Relaxed crystal structures

BaNb2O4 (P63/mmc), relaxed in r2SCAN:
{"group": "P6_3/mmc", "cell": {"a": 5.933, "c": 13.205}, "sites": [["Ba", "4f", "1/3", "2/3", 0.994], ["Nb", "2c", "1/3", "2/3", 0.25], ["Nb", "6h", 0.8361, 0.6722, 0.25], ["O", "4e", 0, 0, 0.1537], ["O", "12k", 0.498, -0.004, 0.1518]]}

KNbO2 (P-62m), relaxed in r2SCAN:
{"group": "P-62m", "cell": {"a": 5.369, "c": 12.622}, "sites": [["K", "3f", 0.6445, 0, 0], ["K", "1b", 0, 0, 0.5], ["K", "2d", "1/3", "2/3", 0.5], ["Nb", "6i", 0.2871, 0, 0.2492], ["O", "2e", 0, 0, 0.1321], ["O", "4h", "1/3", "2/3", 0.1635], ["O", "6i", 0.665, 0, 0.3475]]}
